Relaxed crystal structures

Y2MnCo2 (Immm), relaxed in r2SCAN:
{"group": "Immm", "cell": {"a": 4.026, "b": 5.46, "c": 8.566}, "sites": [["Y", "4i", 0, 0, 0.2945], ["Mn", "2b", 0, 0.5, 0.5], ["Co", "4g", 0, 0.2894, 0]]}

Mn6Co6Ga3Ge (R-3m), relaxed in r2SCAN:
{"group": "R-3m", "cell": {"a": 4.084, "c": 40.324}, "sites": [["Mn", "6c", 0, 0, 0.1207], ["Mn", "6c", 0, 0, 0.1891], ["Mn", "6c", 0, 0, 0.3741], ["Co", "6c", 0, 0, 0.0615], ["Co", "6c", 0, 0, 0.3136], ["Co", "6c", 0, 0, 0.4366], ["Ga", "3a", 0, 0, 0], ["Ga", "6c", 0, 0, 0.254], ["Ge", "3b", 0, 0, 0.5]]}

Ho2Mn2Co15 (R-3m), relaxed in r2SCAN:
{"group": "R-3m", "cell": {"a": 8.322, "c": 12.13}, "sites": [["Ho", "6c", 0, 0, 0.3501], ["Mn", "6c", 0, 0, 0.1051], ["Co", "9d", 0.5, 0, 0.5], ["Co", "18f", 0.2856, 0, 0], ["Co", "18h", 0.1641, 0.8359, 0.4827]]}
